Relaxed surfaces of BeNi2Co3Ge3 (P63/mcm)

Miller indices refer to the conventional cell with roughly a = 6.9 Å, c = 4.8 Å. A slab's termination, or an adsorbate's site, needn't be the most stable one. Unless it was free, the lattice is the bulk crystal's, which may come from another functional.

A (0001) slab (6 Be, 18 Co, 18 Ge and 12 Ni atoms, net moment 15.9 μB), relaxed in r2SCAN with the first 21 atoms held:
54
Lattice="6.9212 0 0 -3.4606 5.9939 0 0 0 28.544" pbc="T T F"
Be 0 0 11.851
Ni 3.461 1.998 11.851
Ni 0 3.996 11.851
Co 1.898 0 13.062
Ge 4.283 0 13.062
Co -0.949 1.644 13.062
Ge 1.319 2.285 13.062
Ge -2.142 3.709 13.062
Co 2.512 4.35 13.062
Be 0 0 14.272
Ni 3.461 1.998 14.272
Ni 0 3.996 14.272
Ge 2.638 0 15.482
Co 5.023 0 15.482
Co 0.949 1.644 15.482
Ge -1.319 2.285 15.482
Ge 2.142 3.709 15.482
Co -2.512 4.35 15.482
Be 0 0 16.693
Ni 3.461 1.998 16.693
Ni 0 3.996 16.693
Be 0 0 7.335
Ge 4.216 0 8.08
Ge 1.352 2.342 8.08
Ge -2.108 3.651 8.08
Co 1.808 0 8.481
Co -0.904 1.565 8.481
Co 2.557 4.428 8.481
Ni 3.461 1.998 9.302
Ni 0 3.996 9.302
Be 0 0 9.662
Ge 2.631 0 10.67
Co 4.971 0 10.679
Co 0.975 1.689 10.679
Ge -1.315 2.278 10.67
Ge 2.145 3.716 10.67
Co -2.485 4.305 10.679
Ge 4.193 0 17.898
Ge 1.364 2.363 17.898
Ge -2.096 3.631 17.898
Co 1.591 0 18.465
Co -0.795 1.378 18.465
Co 2.665 4.616 18.465
Ni 3.461 1.998 19.08
Ni 0 3.996 19.08
Be 0 0 20.143
Co 4.655 0 20.241
Co 1.133 1.963 20.241
Co -2.328 4.031 20.241
Ge 2.309 0 20.934
Ge -1.154 1.999 20.934
Ge 2.306 3.994 20.934
Ni 3.461 1.998 21.395
Ni 0 3.996 21.395

A (0001) slab (6 Be, 18 Co, 18 Ge and 12 Ni atoms, net moment 17.1 μB), relaxed in r2SCAN with the first 18 atoms held:
54
Lattice="6.9212 0 0 -3.4606 5.9939 0 0 0 27.3337" pbc="T T F"
Be 0 0 11.851
Ni 3.461 1.998 11.851
Ni 0 3.996 11.851
Co 1.898 0 13.062
Ge 4.283 0 13.062
Co -0.949 1.644 13.062
Ge 1.319 2.285 13.062
Ge -2.142 3.709 13.062
Co 2.512 4.35 13.062
Be 0 0 14.272
Ni 3.461 1.998 14.272
Ni 0 3.996 14.272
Ge 2.638 0 15.482
Co 5.023 0 15.482
Co 0.949 1.644 15.482
Ge -1.319 2.285 15.482
Ge 2.142 3.709 15.482
Co -2.512 4.35 15.482
Ni 3.461 1.998 7.187
Ni 0 3.996 7.187
Be 0 0 7.43
Ge 4.481 0 7.773
Ge 1.22 2.114 7.773
Ge -2.24 3.88 7.773
Co 2.061 0 8.347
Co -1.031 1.785 8.347
Co 2.43 4.209 8.347
Be 0 0 9.517
Ni 3.461 1.998 9.469
Ni 0 3.996 9.469
Ge 2.631 0 10.623
Co 4.988 0 10.645
Co 0.967 1.675 10.645
Ge -1.316 2.279 10.623
Ge 2.145 3.715 10.623
Co -2.494 4.319 10.645
Be 0 0 16.638
Ni 3.461 1.998 16.727
Ni 0 3.996 16.727
Co 1.942 0 17.849
Co -0.971 1.682 17.849
Co 2.49 4.312 17.849
Ge 4.28 0 17.915
Ge 1.321 2.287 17.915
Ge -2.14 3.706 17.915
Be 0 0 18.804
Ni 3.461 1.998 19.265
Ni 0 3.996 19.265
Co 5.261 0 20.092
Co 0.83 1.438 20.092
Co -2.63 4.556 20.092
Ge 2.733 0 20.423
Ge -1.367 2.367 20.423
Ge 2.094 3.627 20.423

A (10-10) slab (4 Be, 12 Co, 12 Ge and 8 Ni atoms, net moment 14.2 μB), relaxed in r2SCAN with the first 12 atoms held:
36
Lattice="4.8413 0 0 0 6.9212 0 0 0 24.5832" pbc="T T F"
Co 3.631 2.512 10.938
Co 1.21 4.41 10.938
Ni 0 0 11.293
Ni 2.421 0 11.293
Ge 1.21 2.142 11.579
Ge 3.631 4.78 11.579
Ge 3.631 1.319 13.004
Ge 1.21 5.602 13.004
Ni 0 3.461 13.291
Ni 2.421 3.461 13.291
Co 1.21 0.949 13.645
Co 3.631 5.972 13.645
Ge 1.21 1.93 6.784
Ge 3.631 4.991 6.784
Co 3.631 2.655 7.342
Co 1.21 4.266 7.342
Ni 0 0 7.49
Ni 2.421 0 7.49
Ge 3.631 0.925 9.247
Be 0 3.461 9.166
Be 2.421 3.461 9.166
Ge 1.21 5.996 9.247
Co 1.21 1.627 9.327
Co 3.631 5.294 9.327
Co 3.631 1.833 15.256
Ge 1.21 2.535 15.336
Ge 3.631 4.386 15.336
Co 1.21 5.088 15.256
Be 0 0 15.417
Be 2.421 0 15.417
Ni 0 3.461 17.093
Ni 2.421 3.461 17.093
Co 1.21 0.806 17.241
Co 3.631 6.115 17.241
Ge 3.631 1.53 17.799
Ge 1.21 5.391 17.799

A (10-12) slab (10 Be, 30 Co, 30 Ge and 20 Ni atoms, net moment 25.7 μB), relaxed in r2SCAN with the first 32 atoms held:
90
Lattice="6.9212 0 0 0 12.9285 0 0 0 25.2427" pbc="T T F"
Ni 3.461 4.572 10.751
Ni 0 11.036 10.751
Co 5.972 0.742 10.992
Co 4.41 7.206 10.992
Ge 1.319 0.148 11.232
Ge 2.142 6.612 11.232
Be 0 2.719 11.499
Be 3.461 9.184 11.499
Ge 5.602 5.291 11.766
Ge 4.78 11.755 11.766
Co 0.949 4.697 12.006
Co 2.512 11.161 12.006
Ni 3.461 0.867 12.247
Ni 0 7.331 12.247
Ge 2.638 3.173 12.621
Co 5.023 3.173 12.621
Ge 0.823 9.637 12.621
Co 5.359 9.637 12.621
Ni 3.461 5.478 12.995
Ni 0 11.943 12.995
Co 0.949 1.649 13.237
Co 2.512 8.113 13.237
Ge 5.602 1.054 13.477
Ge 4.78 7.519 13.477
Be 0 3.626 13.744
Be 3.461 10.09 13.744
Ge 1.319 6.197 14.01
Ge 2.142 12.662 14.01
Co 5.972 5.603 14.25
Co 4.41 12.067 14.25
Ni 3.461 1.773 14.492
Ni 0 8.238 14.492
Be 6.77 1.119 7.337
Ge 5.722 3.264 7.315
Ge 4.714 9.92 7.26
Ge 2.652 1.2 7.674
Ni 6.852 5.33 7.839
Ge 0.686 7.638 7.842
Ni 3.469 11.88 7.821
Co 1.041 2.789 7.933
Co 2.553 9.133 7.896
Co 4.887 1.23 8.338
Co 5.201 7.806 8.324
Ni 3.565 3.438 8.483
Ni 6.853 9.878 8.453
Ge 5.724 12.037 8.6
Ge 4.684 5.573 8.729
Co 0.943 0.057 8.896
Co 2.563 6.598 8.887
Be 6.796 1.907 9.397
Ge 1.447 4.489 9.423
Ge 2.019 10.902 9.369
Be 3.542 8.392 9.508
Co 4.396 10.376 9.831
Co 5.963 3.871 9.868
Ni 0.016 6.435 9.979
Ni 3.423 12.857 10.018
Ge 4.27 2.24 10.393
Co 1.884 2.315 10.408
Ge 6.083 8.726 10.379
Co 1.546 8.773 10.378
Co 1.884 4.03 14.834
Ge 4.27 4.106 14.849
Co 1.546 10.5 14.864
Ge 6.083 10.548 14.864
Ni 3.423 6.417 15.225
Ni 0.016 12.838 15.264
Co 5.963 2.475 15.375
Co 4.396 8.898 15.411
Be 3.542 10.882 15.734
Ge 1.447 1.857 15.82
Be 6.796 4.438 15.846
Ge 2.019 8.372 15.873
Co 0.943 6.288 16.347
Co 2.563 12.676 16.356
Ge 4.684 0.773 16.514
Ge 5.724 7.237 16.643
Ni 3.565 2.907 16.76
Ni 6.853 9.396 16.789
Co 4.887 5.116 16.904
Co 5.201 11.468 16.919
Co 1.041 3.556 17.309
Co 2.553 10.141 17.346
Ni 6.852 1.015 17.404
Ni 3.469 7.394 17.422
Ge 0.686 11.636 17.4
Ge 2.652 5.145 17.569
Ge 5.722 3.081 17.927
Be 6.77 5.227 17.906
Ge 4.714 9.354 17.983

A (11-20) slab (6 Be, 18 Co, 18 Ge and 12 Ni atoms, net moment 22.3 μB), relaxed in r2SCAN with the first 24 atoms held:
54
Lattice="4.8413 0 0 0 11.9878 0 0 0 26.2173" pbc="T T F"
Ge 1.21 2.285 10.967
Ge 1.21 9.703 10.967
Co 3.631 5.994 11.211
Co 1.21 0 11.546
Ge 3.631 3.709 11.79
Ge 3.631 8.279 11.79
Co 1.21 4.35 12.16
Co 1.21 7.638 12.16
Ge 3.631 0 12.286
Ni 0 1.998 13.109
Ni 2.421 1.998 13.109
Be 0 5.994 13.109
Be 2.421 5.994 13.109
Ni 0 9.99 13.109
Ni 2.421 9.99 13.109
Ge 1.21 0 13.931
Co 3.631 4.35 14.058
Co 3.631 7.638 14.058
Ge 1.21 3.709 14.428
Ge 1.21 8.279 14.428
Co 3.631 0 14.671
Co 1.21 5.994 15.007
Ge 3.631 2.285 15.25
Ge 3.631 9.703 15.25
Ge 1.21 0 7.299
Co 3.631 0 7.933
Ge 3.631 2.566 8.231
Ge 3.631 9.421 8.231
Co 1.21 1.987 8.584
Co 1.21 10.001 8.584
Be 0.186 0 9.544
Be 2.234 0 9.544
Ni 0.002 3.937 9.793
Ni 2.419 3.937 9.793
Ni 0.002 8.051 9.793
Ni 2.419 8.051 9.793
Ge 1.21 5.994 10.127
Co 3.631 1.499 10.516
Co 3.631 10.489 10.516
Co 1.21 1.499 15.702
Co 1.21 10.489 15.702
Ge 3.631 5.994 16.09
Ni 2.423 3.937 16.424
Ni 4.839 3.937 16.424
Ni 2.423 8.051 16.424
Ni 4.839 8.051 16.424
Be 2.607 0 16.673
Be 4.655 0 16.673
Co 3.631 1.987 17.633
Co 3.631 10.001 17.633
Ge 1.21 2.566 17.986
Ge 1.21 9.421 17.986
Co 1.21 0 18.285
Ge 3.631 0 18.918
